Relaxed structures from a DFT study of randomly placed Ni atoms on Si sites in Ni2Si (Pnma); 12.0 per 100 lattice sites, or 36% of the Si sites

They can include metastable forms, forms that only their symmetry keeps from distorting, and reference structures, such as a clean host or a free molecule. Many lattices were held, and may come from another functional. Learned potentials proposed many of the starting structures, and made any amorphous part.

A periodic cell (151 Ni and 41 Si atoms), relaxed in PBEsol with the lattice free:
192
Lattice="-9.7654 -3.5565 -7.2792 -9.6958 3.553 7.183 -0.0322 10.6592 -7.2286" pbc="T T T"
Ni -9.278 6.195 -12.74
Ni -12.892 7.969 -11.55
Ni -10.445 7.97 -11.466
Ni -8 7.97 -11.51
Ni -10.476 4.463 -11.441
Ni -9.03 2.67 -10.34
Ni -6.708 6.236 -10.275
Ni -9.162 6.222 -10.246
Si -11.515 6.287 -10.224
Ni -12.676 4.502 -9.188
Ni -7.8 4.367 -9.125
Ni -15.143 7.972 -9.116
Ni -12.704 7.972 -9.147
Ni -7.871 7.996 -9.102
Ni -5.464 7.978 -9.076
Ni -10.178 0.923 -8.983
Ni -10.25 4.411 -8.998
Ni -10.228 7.983 -8.895
Si -9.02 -0.843 -7.933
Ni -11.56 2.669 -7.859
Si -9.095 2.69 -7.852
Si -9.045 6.112 -7.894
Ni -13.982 6.226 -7.942
Ni -6.725 6.212 -7.858
Ni -4.271 6.239 -7.866
Si -4.181 9.655 -7.922
Ni -16.422 9.76 -7.919
Ni -13.973 9.765 -7.949
Ni -11.501 9.766 -7.869
Si -8.995 9.844 -7.919
Ni -11.496 6.217 -7.812
Ni -6.639 9.771 -7.848
Ni -1.82 9.771 -7.83
Ni -6.543 2.672 -7.703
Ni -12.933 0.903 -6.79
Ni -8.058 0.904 -6.717
Ni -15.297 4.484 -6.69
Ni -12.833 4.467 -6.703
Ni -17.665 7.976 -6.686
Si -15.276 8.032 -6.745
Ni -12.838 7.991 -6.713
Ni -8.059 7.988 -6.728
Ni -5.552 7.977 -6.675
Si -10.506 -2.757 -6.597
Ni -10.487 0.908 -6.61
Ni -10.436 4.422 -6.587
Ni -7.988 4.417 -6.648
Si -5.648 4.582 -6.604
Ni -3.075 7.985 -6.631
Si -10.54 7.983 -6.546
Ni -4.588 2.659 -5.728
Ni -9.303 -0.947 -5.571
Ni -14.214 2.638 -5.621
Ni -14.187 6.271 -5.567
Ni -9.277 9.734 -5.563
Ni -4.407 9.794 -5.565
Ni -9.322 2.658 -5.47
Ni -4.387 6.22 -5.471
Ni -9.315 6.263 -5.53
Ni -16.522 9.76 -5.503
Ni -14.11 9.763 -5.545
Ni -11.759 -0.869 -5.393
Ni -6.853 -0.898 -5.439
Ni -1.936 6.237 -5.39
Ni -6.864 6.284 -5.353
Ni -6.816 9.732 -5.423
Ni -11.695 9.753 -5.396
Ni -11.771 2.656 -5.317
Ni -16.616 6.226 -5.301
Ni -11.767 6.232 -5.266
Ni -1.97 9.723 -5.344
Ni -6.954 2.586 -5.22
Si -13.003 0.878 -4.449
Si -17.814 4.386 -4.362
Si -13.03 4.425 -4.445
Si -12.992 8.043 -4.388
Si -8.127 0.758 -4.312
Ni -15.327 0.881 -4.294
Ni -8.043 4.481 -4.298
Si -3.168 4.566 -4.293
Si -3.192 7.928 -4.279
Ni -15.329 7.999 -4.255
Si -17.773 8.106 -4.314
Si -8.056 8.072 -4.304
Si -8.039 11.431 -4.301
Ni -15.254 11.529 -4.32
Ni -12.834 11.552 -4.304
Ni -10.362 11.565 -4.29
Ni -5.573 11.555 -4.27
Ni -10.522 0.844 -4.188
Ni -5.56 0.876 -4.188
Ni -5.551 4.421 -4.231
Ni -15.337 4.464 -4.206
Ni -10.481 8.028 -4.167
Ni -5.569 7.995 -4.219
Ni -10.518 4.455 -4.108
Ni -13.909 -0.884 -3.177
Ni -13.858 2.667 -3.156
Ni -4.044 2.656 -3.237
Ni -13.837 6.219 -3.167
Ni -9.132 -0.922 -3.051
Ni -6.669 -0.943 -3.062
Ni -16.349 2.657 -3.083
Ni -8.989 2.662 -3.084
Ni -8.996 6.246 -3.072
Ni -4.19 9.739 -3.114
Ni -13.937 9.761 -3.114
Ni -9.102 9.764 -3.062
Si -11.477 -1.019 -3.009
Ni -4.239 -0.91 -3.039
Si -11.316 2.631 -2.966
Si -6.535 6.187 -2.996
Ni -4.209 6.223 -3.019
Ni -1.759 6.231 -2.994
Ni -6.648 9.79 -3.024
Si -11.461 9.905 -3.027
Si -6.417 2.688 -2.927
Si -1.625 2.654 -2.872
Si -16.181 6.23 -2.934
Si -11.298 6.267 -2.9
Ni -12.593 0.847 -2.069
Ni -12.457 4.459 -2.138
Ni -17.505 0.843 -2.006
Ni -7.732 0.908 -1.963
Ni -2.882 0.91 -1.952
Ni -7.668 4.435 -1.971
Ni -17.403 4.517 -1.996
Ni -12.597 8.032 -2.04
Ni -15.077 0.899 -1.887
Ni -2.846 4.388 -1.934
Ni -7.77 7.996 -1.912
Ni -12.717 11.528 -1.892
Ni -7.831 11.561 -1.919
Ni -10.185 0.887 -1.788
Ni -15.058 7.977 -1.795
Ni -10.207 7.994 -1.757
Ni -5.378 8.002 -1.796
Ni -10.268 11.573 -1.845
Ni -5.315 0.834 -1.745
Ni -14.902 4.419 -1.656
Ni -5.258 4.466 -1.71
Ni -10.035 4.457 -1.573
Si -13.755 6.288 -0.83
Si -13.874 2.495 -0.745
Si -8.957 2.553 -0.686
Ni -4.141 2.626 -0.727
Ni -16.363 2.661 -0.692
Ni -11.517 2.665 -0.671
Si -4.117 6.347 -0.672
Si -8.971 6.367 -0.651
Ni -11.531 9.776 -0.661
Ni -9.065 13.272 -0.675
Ni -6.608 2.665 -0.572
Ni -6.599 6.217 -0.603
Ni -9.081 9.812 -0.638
Ni -6.649 9.803 -0.594
Ni -1.699 2.636 -0.537
Ni -11.467 6.217 -0.543
Ni -12.997 4.418 0.344
Ni -17.742 0.888 0.443
Ni -8.077 4.458 0.433
Ni -15.258 0.868 0.505
Ni -12.795 0.867 0.491
Ni -3.116 0.861 0.525
Ni -12.853 8.001 0.513
Si -10.366 11.539 0.532
Ni -10.382 0.89 0.556
Ni -7.907 0.885 0.582
Si -5.573 0.918 0.607
Si -5.65 4.396 0.612
Ni -10.394 8.044 0.606
Ni -7.944 8.035 0.586
Si -15.447 4.369 0.652
Si -10.631 4.444 0.687
Ni -14.116 2.658 1.642
Ni -9.293 2.726 1.638
Ni -4.443 2.661 1.651
Ni -9.34 6.174 1.673
Ni -11.685 2.675 1.757
Ni -6.855 6.219 1.82
Ni -9.237 9.817 1.753
Ni -6.93 2.696 1.986
Ni -11.864 6.202 1.985
Si -12.907 4.286 2.851
Si -8.06 4.539 2.891
Ni -10.432 4.442 3.033
Ni -10.414 7.975 3.025
Ni -8.94 2.662 4.064
Ni -11.471 2.623 4.162
Ni -9.02 6.23 4.178
Si -6.477 2.636 4.297
Ni -10.143 4.429 5.496

A periodic cell (151 Ni and 41 Si atoms), relaxed in PBEsol with the lattice free:
192
Lattice="4.8667 -10.6685 -0.0241 9.7448 7.1175 -0.0487 -0.0695 -0.0001 14.4608" pbc="T T T"
Ni 6.555 -6.227 0.421
Ni 6.508 -2.651 0.389
Ni 1.772 -2.674 0.55
Ni 11.475 -2.664 0.517
Ni 1.684 0.886 0.452
Ni 9.073 -6.222 0.575
Ni 9.02 -2.694 0.624
Ni 4.223 0.942 0.622
Ni 6.676 0.906 0.574
Ni 9.106 0.895 0.593
Ni 11.556 0.893 0.553
Si 9.021 4.344 0.625
Ni 6.679 4.447 0.601
Si 4.109 -6.206 0.739
Si 13.786 -2.67 0.665
Si 4.067 -2.65 0.752
Ni 5.317 -7.989 1.593
Ni 5.35 -4.45 1.614
Ni 0.454 -0.918 1.575
Ni 5.34 -0.914 1.677
Ni 10.225 -0.911 1.727
Ni 10.244 2.686 1.742
Ni 7.806 -7.997 1.75
Ni 7.811 -4.459 1.757
Ni 10.274 -4.451 1.751
Ni 12.69 -4.458 1.814
Ni 7.804 -0.893 1.8
Ni 5.398 2.673 1.806
Ni 2.912 -4.472 1.913
Ni 12.639 -0.881 1.873
Ni 2.876 -0.798 1.913
Ni 7.804 2.647 1.867
Ni 6.616 -6.212 2.898
Ni 6.657 -2.696 2.891
Si 6.536 0.804 2.899
Si 11.302 0.877 2.861
Si 1.734 1.031 2.897
Ni 9.083 -6.197 2.972
Ni 1.781 -2.656 2.969
Ni 4.223 -2.662 3.045
Ni 9.087 -2.701 3.009
Ni 11.519 -2.711 2.982
Ni 14.014 -2.687 2.952
Ni 6.653 4.465 3.026
Ni 9.117 4.478 2.996
Ni 4.093 -6.242 3.102
Ni 4.163 0.888 3.087
Ni 8.971 0.914 3.057
Ni 7.95 -7.948 4.146
Si 7.957 -4.458 4.127
Ni 0.714 -0.854 4.112
Ni 5.484 -7.991 4.164
Si 3.147 -4.366 4.249
Ni 5.485 -4.446 4.154
Ni 10.352 -4.44 4.207
Ni 12.843 -4.434 4.219
Si 12.879 -1.045 4.209
Ni 5.495 -0.902 4.165
Ni 7.96 -0.949 4.188
Ni 10.404 -0.908 4.152
Ni 5.539 2.667 4.203
Ni 10.389 2.681 4.18
Si 8 2.83 4.22
Si 3.175 -0.943 4.278
Ni 6.894 0.918 5.212
Ni 11.741 0.875 5.159
Ni 6.767 -6.199 5.312
Ni 6.799 -2.717 5.295
Ni 1.972 -2.631 5.326
Ni 2.04 0.859 5.252
Ni 9.177 -6.211 5.391
Ni 11.657 -2.679 5.374
Ni 6.781 4.476 5.412
Ni 4.361 -6.214 5.486
Ni 9.231 -2.651 5.486
Ni 9.278 0.862 5.455
Ni 4.441 -9.773 5.59
Ni 4.416 -2.676 5.607
Ni 4.475 0.925 5.618
Ni 9.295 4.453 5.558
Si 0.805 -0.877 6.436
Si 5.74 -0.879 6.426
Si 5.594 -7.921 6.508
Si 5.573 -4.523 6.541
Si 10.443 -0.847 6.52
Si 10.414 2.573 6.545
Ni 7.946 -7.993 6.608
Ni 10.357 -4.46 6.616
Ni 3.015 -4.45 6.617
Ni 7.907 -4.443 6.583
Ni 12.809 -0.882 6.585
Ni 7.925 2.661 6.584
Si 5.528 2.816 6.573
Ni 12.899 -4.434 6.667
Ni 8.013 -0.928 6.688
Ni 3.177 -0.875 6.755
Ni 1.578 -2.667 7.736
Ni 6.535 -2.661 7.714
Ni 1.63 0.893 7.69
Ni 6.461 0.92 7.673
Ni 4.127 -6.211 7.826
Ni 6.606 -6.231 7.769
Ni 9.02 -6.186 7.815
Ni 11.361 -2.642 7.768
Ni 8.978 0.893 7.82
Ni 11.435 0.872 7.75
Ni 6.567 4.455 7.84
Si 8.928 -2.78 7.877
Si 3.899 -2.727 7.93
Si 13.644 -2.63 7.9
Si 3.959 0.97 7.941
Si 8.829 4.402 7.9
Ni 5.086 -0.908 8.704
Ni 10.03 6.249 8.715
Ni 5.209 -8.052 8.848
Ni 5.234 -4.397 8.872
Ni 10.059 -0.944 8.902
Ni 10.145 2.677 8.908
Ni 10.139 -4.413 9.022
Ni 7.719 2.639 9.037
Ni 5.25 2.655 8.955
Ni 2.82 -4.473 9.098
Ni 7.677 -4.434 9.128
Ni 12.531 -4.432 9.081
Ni 12.545 -0.853 9.05
Ni 7.65 -8.015 9.15
Ni 7.54 -0.806 9.199
Ni 2.667 -0.927 9.282
Si 6.408 -6.208 10.042
Si 6.412 -2.677 10.032
Si 1.508 0.906 10.052
Si 6.505 1.04 10.147
Ni 4.138 -6.236 10.243
Ni 8.923 -6.226 10.246
Si 1.622 -2.809 10.184
Ni 13.851 -2.681 10.243
Ni 11.412 -2.64 10.212
Ni 9.028 0.9 10.22
Si 11.429 0.869 10.213
Ni 6.563 4.432 10.248
Ni 9.043 4.458 10.203
Ni 4.101 -2.663 10.295
Ni 8.886 -2.624 10.297
Ni 4.09 0.855 10.265
Ni 5.63 -0.859 11.222
Ni 5.543 -8.003 11.309
Ni 5.519 -4.432 11.332
Ni 0.733 -0.913 11.273
Si 12.834 -4.48 11.411
Ni 10.387 -4.435 11.43
Ni 10.384 -0.879 11.405
Ni 12.815 -0.877 11.439
Ni 10.368 2.647 11.391
Ni 5.489 2.673 11.431
Ni 7.93 2.7 11.433
Si 8.086 -8.012 11.488
Ni 3.07 -4.497 11.489
Si 8.08 -4.442 11.481
Si 8.09 -0.804 11.514
Si 3.27 -0.933 11.572
Ni 6.838 -6.22 12.377
Ni 6.906 -2.637 12.358
Ni 1.988 0.864 12.408
Ni 1.98 -2.654 12.535
Ni 6.785 0.885 12.544
Ni 11.724 -2.705 12.581
Ni 11.641 0.892 12.601
Ni 6.778 4.484 12.643
Ni 9.234 -6.195 12.662
Ni 9.32 -2.66 12.737
Ni 4.371 0.861 12.694
Ni 9.204 0.895 12.668
Ni 9.243 4.484 12.671
Ni 4.437 -9.81 12.796
Ni 4.382 -6.234 12.776
Ni 4.489 -2.618 12.84
Si 5.611 -8 13.641
Si 5.602 -4.467 13.653
Si 0.79 -0.942 13.667
Ni 7.892 -7.997 13.783
Ni 7.894 -4.435 13.788
Ni 7.926 -0.899 13.838
Si 5.588 -0.76 13.766
Si 10.405 -0.839 13.827
Ni 7.925 2.675 13.844
Ni 10.376 2.667 13.802
Si 10.379 -4.482 13.871
Ni 12.896 -4.463 13.876
Ni 3.15 -4.426 13.916
Ni 3.106 -0.883 13.915
Ni 12.892 -0.894 13.877
Ni 5.494 2.682 13.861

A periodic cell (151 Ni and 41 Si atoms), relaxed in PBEsol with the lattice free:
192
Lattice="-9.7239 -7.1173 0.0198 -9.7211 7.1135 0.02 0.0282 -0.0004 -14.4431" pbc="T T T"
Ni -7.914 0.889 -13.88
Ni -3.038 0.908 -13.852
Ni -7.948 4.448 -13.885
Ni -10.317 -6.201 -13.755
Si -5.527 -2.765 -13.784
Ni -15.198 -2.678 -13.787
Ni -12.76 -2.691 -13.803
Ni -10.318 -2.708 -13.755
Ni -7.875 -2.676 -13.848
Si -10.396 0.751 -13.784
Ni -17.589 0.892 -13.838
Si -15.175 0.886 -13.818
Ni -12.728 0.88 -13.832
Ni -5.483 0.916 -13.787
Ni -12.8 4.462 -13.849
Si -10.416 4.587 -13.775
Ni -9.262 2.662 -12.892
Ni -4.32 -0.92 -12.728
Ni -9.134 6.243 -12.65
Ni -9.132 -4.466 -12.597
Ni -6.697 -4.478 -12.634
Ni -16.402 -0.892 -12.604
Ni -13.995 -0.876 -12.642
Ni -9.151 -0.91 -12.644
Ni -6.734 -0.867 -12.555
Ni -13.991 2.645 -12.643
Ni -11.599 2.682 -12.595
Ni -4.318 2.656 -12.64
Ni -11.572 -4.458 -12.534
Ni -11.591 -0.94 -12.529
Ni -1.885 -0.851 -12.533
Ni -6.824 2.702 -12.46
Si -7.999 0.869 -11.572
Si -12.808 -2.738 -11.478
Ni -7.889 -2.701 -11.45
Si -3.131 0.931 -11.52
Si -7.89 4.59 -11.49
Ni -5.428 -2.694 -11.433
Ni -17.605 0.877 -11.416
Ni -15.153 0.895 -11.39
Ni -12.722 0.915 -11.412
Ni -10.286 0.923 -11.437
Ni -12.72 4.418 -11.402
Ni -10.248 4.414 -11.438
Ni -10.387 -6.282 -11.282
Ni -15.187 -2.68 -11.324
Ni -10.368 -2.629 -11.28
Ni -5.58 0.884 -11.275
Ni -8.848 2.687 -10.382
Si -6.573 -4.469 -10.284
Ni -13.822 -0.891 -10.25
Ni -4.116 -0.886 -10.272
Ni -9.008 -4.463 -10.186
Si -1.608 -1.053 -10.177
Si -6.483 -1.012 -10.209
Ni -16.258 -0.866 -10.186
Ni -8.972 -0.895 -10.22
Si -11.355 -0.752 -10.186
Ni -4.098 2.643 -10.227
Ni -13.889 2.656 -10.177
Ni -11.392 2.683 -10.201
Ni -9.019 6.226 -10.204
Ni -11.378 -4.459 -10.149
Si -6.373 2.711 -10.085
Ni -7.547 0.892 -9.257
Ni -12.46 -2.606 -9.159
Ni -2.709 0.772 -9.195
Ni -7.684 -2.686 -9.088
Ni -7.625 4.403 -9.13
Ni -5.281 -2.67 -8.982
Ni -17.384 0.895 -9.047
Ni -12.543 0.9 -9.036
Ni -10.074 0.93 -8.961
Ni -12.559 4.468 -9.008
Ni -10.06 -6.241 -8.76
Ni -14.89 -2.667 -8.768
Ni -10.063 -2.656 -8.782
Ni -14.956 0.885 -8.839
Ni -10.069 4.409 -8.843
Ni -5.12 0.868 -8.736
Si -8.891 2.612 -7.956
Si -3.881 2.676 -7.975
Si -8.867 -4.446 -7.904
Si -4.042 -1.004 -7.88
Si -13.714 -0.854 -7.935
Si -8.953 -0.808 -7.872
Si -8.793 6.203 -7.947
Ni -6.548 -4.456 -7.825
Ni -11.406 -0.892 -7.76
Ni -6.601 -0.883 -7.829
Si -13.788 2.732 -7.836
Ni -11.417 2.668 -7.756
Ni -11.341 -4.436 -7.705
Ni -16.203 -0.895 -7.682
Ni -1.604 -0.909 -7.661
Ni -6.507 2.657 -7.718
Ni -3.202 0.863 -6.756
Ni -12.931 -2.656 -6.687
Ni -8.074 -2.649 -6.695
Ni -8.02 0.904 -6.699
Ni -8.063 4.423 -6.708
Ni -5.585 -2.665 -6.615
Ni -17.808 0.878 -6.643
Ni -12.906 0.902 -6.644
Ni -10.432 0.868 -6.558
Ni -12.832 4.45 -6.551
Si -15.484 0.921 -6.47
Si -5.766 0.851 -6.466
Si -10.55 4.381 -6.48
Si -10.611 -6.206 -6.402
Si -15.468 -2.675 -6.415
Si -10.603 -2.627 -6.425
Ni -9.36 -4.427 -5.564
Ni -14.267 -0.888 -5.613
Ni -4.48 -0.858 -5.553
Ni -4.524 2.655 -5.648
Ni -9.431 6.212 -5.63
Ni -9.309 -0.925 -5.484
Ni -14.172 2.647 -5.487
Ni -9.318 2.671 -5.521
Ni -6.871 -4.4 -5.396
Ni -6.874 -0.933 -5.372
Ni -11.822 -4.496 -5.265
Ni -11.795 -0.82 -5.271
Ni -11.721 2.637 -5.316
Ni -16.718 -0.929 -5.21
Ni -6.926 2.698 -5.239
Ni -2.122 -0.88 -5.128
Ni -8.066 0.823 -4.258
Si -3.331 0.919 -4.336
Si -8.184 4.428 -4.32
Ni -10.456 -2.666 -4.152
Ni -8.041 -2.681 -4.232
Ni -5.586 -2.657 -4.175
Ni -12.911 -2.648 -4.229
Ni -15.293 0.895 -4.182
Ni -5.618 0.87 -4.159
Ni -17.758 0.992 -4.212
Si -12.941 0.968 -4.225
Si -12.974 4.334 -4.209
Ni -10.487 -6.206 -4.091
Ni -15.348 -2.661 -4.103
Ni -10.487 0.855 -4.136
Ni -10.486 4.446 -4.137
Ni -13.923 -0.854 -3.064
Ni -4.137 -0.897 -3.094
Ni -9.077 2.65 -3.065
Ni -4.228 2.655 -3.081
Ni -9.011 6.23 -3.105
Ni -9.121 -4.424 -2.954
Si -6.679 -4.441 -3.017
Ni -9.144 -0.907 -2.997
Si -6.678 -0.916 -2.997
Ni -14.013 2.677 -2.974
Si -11.5 -4.355 -2.921
Si -11.495 -0.962 -2.892
Si -16.286 -0.813 -2.902
Ni -11.551 2.643 -2.929
Si -6.586 2.607 -2.907
Si -1.597 -0.887 -2.838
Ni -2.916 0.917 -1.958
Ni -7.76 4.456 -1.976
Ni -12.678 0.849 -1.853
Ni -7.796 0.852 -1.877
Ni -12.64 4.477 -1.86
Ni -12.718 -2.678 -1.818
Ni -7.802 -2.648 -1.847
Ni -5.376 0.84 -1.755
Ni -17.55 0.895 -1.828
Ni -10.233 -6.187 -1.707
Ni -15.114 -2.664 -1.739
Ni -10.26 -2.688 -1.713
Ni -5.339 -2.604 -1.697
Ni -15.119 0.898 -1.738
Ni -10.239 0.904 -1.698
Ni -10.191 4.414 -1.693
Si -8.942 2.654 -0.749
Ni -11.515 -4.451 -0.561
Ni -6.666 -4.44 -0.643
Ni -16.39 -0.895 -0.576
Ni -13.953 -0.897 -0.584
Ni -11.53 -0.925 -0.557
Ni -9.079 -0.906 -0.579
Ni -1.817 -0.853 -0.568
Si -4.156 -0.792 -0.641
Ni -13.893 2.647 -0.585
Ni -6.655 2.676 -0.573
Ni -4.224 2.67 -0.607
Ni -9.081 6.249 -0.61
Si -9.079 -4.439 -0.521
Ni -6.601 -0.899 -0.55
Ni -11.393 2.679 -0.51

A periodic cell (128 Ni and 64 Si atoms), relaxed in PBEsol with the lattice free:
192
Lattice="-9.8059 -3.6982 -7.0053 -9.8065 3.6982 7.0062 0.0004 11.089 -7.0029" pbc="T T T"
Ni -9.592 6.466 -12.549
Si -8.37 8.316 -11.297
Ni -10.647 4.619 -10.93
Ni -10.647 8.316 -10.929
Ni -8.965 2.77 -10.082
Ni -8.965 6.467 -10.082
Si -11.242 2.77 -9.716
Si -11.242 6.467 -9.715
Si -6.339 6.467 -9.715
Ni -12.47 4.618 -9.047
Ni -7.567 4.618 -9.047
Ni -12.47 8.315 -9.046
Ni -7.567 8.315 -9.046
Ni -10.018 0.923 -8.464
Ni -10.018 4.62 -8.463
Ni -14.922 8.316 -8.461
Ni -10.018 8.317 -8.462
Ni -5.116 8.317 -8.462
Si -8.79 2.771 -7.795
Si -13.693 6.468 -7.794
Si -8.79 6.468 -7.794
Si -13.693 10.165 -7.793
Si -8.79 10.165 -7.794
Si -3.887 10.165 -7.794
Ni -11.416 2.771 -7.428
Ni -6.513 2.771 -7.428
Ni -11.416 6.468 -7.428
Ni -6.513 6.468 -7.427
Ni -16.319 10.164 -7.426
Ni -11.416 10.165 -7.427
Ni -6.513 10.165 -7.427
Ni -1.61 10.164 -7.428
Ni -13.098 0.923 -6.58
Ni -8.195 0.923 -6.581
Ni -13.098 4.62 -6.58
Ni -8.195 4.62 -6.58
Ni -18.001 8.316 -6.579
Ni -13.098 8.316 -6.579
Ni -8.195 8.316 -6.579
Ni -3.292 8.316 -6.58
Si -10.822 -2.774 -6.214
Si -10.821 0.923 -6.213
Si -5.919 0.923 -6.213
Si -15.725 4.619 -6.211
Si -10.822 4.619 -6.212
Si -5.919 4.619 -6.212
Si -15.725 8.316 -6.211
Si -10.822 8.316 -6.212
Si -5.919 8.316 -6.211
Si -1.016 8.316 -6.212
Ni -9.592 -0.926 -5.546
Ni -14.496 2.771 -5.545
Ni -9.592 2.771 -5.545
Ni -4.689 2.771 -5.545
Ni -14.495 6.468 -5.544
Ni -9.592 6.468 -5.544
Ni -4.689 6.468 -5.544
Ni -14.496 10.164 -5.543
Ni -9.592 10.164 -5.544
Ni -4.689 10.165 -5.544
Ni -12.044 -0.924 -4.962
Ni -7.141 -0.924 -4.961
Ni -12.044 2.772 -4.961
Ni -7.141 2.773 -4.96
Ni -16.948 6.469 -4.959
Ni -12.044 6.469 -4.96
Ni -7.141 6.469 -4.96
Ni -2.238 6.469 -4.961
Ni -16.947 10.166 -4.959
Ni -12.045 10.166 -4.959
Ni -7.141 10.166 -4.959
Ni -2.238 10.166 -4.96
Si -13.273 0.924 -4.294
Si -8.37 0.924 -4.294
Si -13.273 4.621 -4.293
Si -8.37 4.621 -4.293
Si -3.467 4.621 -4.293
Si -18.176 8.317 -4.292
Si -13.273 8.317 -4.292
Si -8.37 8.317 -4.292
Si -3.467 8.317 -4.293
Si -13.274 12.014 -4.291
Si -8.37 12.014 -4.291
Si -3.467 12.014 -4.292
Ni -15.55 0.924 -3.925
Ni -10.647 0.924 -3.926
Ni -5.744 0.924 -3.925
Ni -15.55 4.62 -3.924
Ni -10.647 4.62 -3.925
Ni -5.744 4.621 -3.925
Ni -15.55 8.317 -3.924
Ni -10.647 8.317 -3.924
Ni -5.744 8.317 -3.924
Ni -15.55 12.014 -3.923
Ni -10.647 12.014 -3.924
Ni -5.744 12.014 -3.923
Ni -13.868 -0.925 -3.078
Ni -8.965 -0.925 -3.078
Ni -4.062 -0.925 -3.078
Ni -13.868 2.772 -3.077
Ni -8.965 2.772 -3.077
Ni -4.062 2.772 -3.078
Ni -13.868 6.468 -3.076
Ni -8.965 6.469 -3.076
Ni -4.062 6.469 -3.077
Ni -13.868 10.165 -3.076
Ni -8.965 10.165 -3.076
Ni -4.062 10.165 -3.076
Si -16.145 -0.925 -2.711
Si -11.242 -0.925 -2.712
Si -6.339 -0.925 -2.711
Si -16.145 2.772 -2.71
Si -11.242 2.772 -2.711
Si -6.339 2.772 -2.71
Si -1.436 2.772 -2.711
Si -16.145 6.468 -2.709
Si -11.242 6.469 -2.71
Si -6.339 6.469 -2.71
Si -11.242 10.165 -2.709
Si -6.339 10.165 -2.709
Ni -17.374 0.923 -2.042
Ni -12.471 0.923 -2.043
Ni -7.568 0.923 -2.043
Ni -2.665 0.923 -2.043
Ni -17.374 4.62 -2.042
Ni -12.471 4.62 -2.042
Ni -7.568 4.62 -2.042
Ni -2.665 4.62 -2.042
Ni -12.471 8.316 -2.041
Ni -7.568 8.317 -2.041
Ni -12.471 12.013 -2.041
Ni -7.568 12.013 -2.041
Ni -14.922 0.924 -1.458
Ni -10.019 0.924 -1.459
Ni -5.116 0.925 -1.458
Ni -14.922 4.621 -1.457
Ni -10.019 4.621 -1.458
Ni -5.116 4.621 -1.458
Ni -14.922 8.318 -1.457
Ni -10.019 8.318 -1.457
Ni -5.116 8.318 -1.457
Ni -10.019 12.015 -1.457
Si -18.597 2.773 -0.789
Si -13.694 2.773 -0.79
Si -8.791 2.773 -0.79
Si -3.887 2.773 -0.79
Si -13.694 6.47 -0.789
Si -8.791 6.47 -0.789
Si -3.887 6.47 -0.789
Si -13.694 10.166 -0.788
Si -8.791 10.166 -0.788
Si -8.791 13.863 -0.788
Ni -16.32 2.772 -0.423
Ni -11.417 2.772 -0.423
Ni -6.514 2.773 -0.423
Ni -1.61 2.772 -0.424
Ni -11.417 6.469 -0.423
Ni -6.514 6.469 -0.422
Ni -11.417 10.166 -0.422
Ni -6.514 10.166 -0.421
Ni -18.002 0.924 0.425
Ni -13.098 0.924 0.425
Ni -8.196 0.924 0.425
Ni -3.292 0.924 0.424
Ni -13.099 4.621 0.425
Ni -8.196 4.621 0.425
Ni -13.099 8.318 0.426
Ni -8.196 8.318 0.426
Si -15.726 0.924 0.793
Si -10.822 0.924 0.792
Si -5.919 0.924 0.792
Si -10.822 4.621 0.793
Si -5.919 4.621 0.793
Si -10.822 8.318 0.793
Ni -14.496 2.772 1.46
Ni -9.593 2.772 1.46
Ni -4.69 2.772 1.46
Ni -9.593 6.469 1.461
Ni -9.593 10.166 1.461
Ni -12.045 2.774 2.044
Ni -7.142 2.774 2.045
Ni -12.045 6.471 2.045
Ni -7.142 6.471 2.045
Si -13.274 4.622 2.712
Si -8.371 4.622 2.712
Si -8.371 8.319 2.713
Ni -10.647 4.622 3.08
Ni -10.648 8.319 3.081
Ni -8.966 2.773 3.928
Ni -8.966 6.47 3.929
Si -11.243 2.773 4.294
Ni -10.019 4.622 5.547
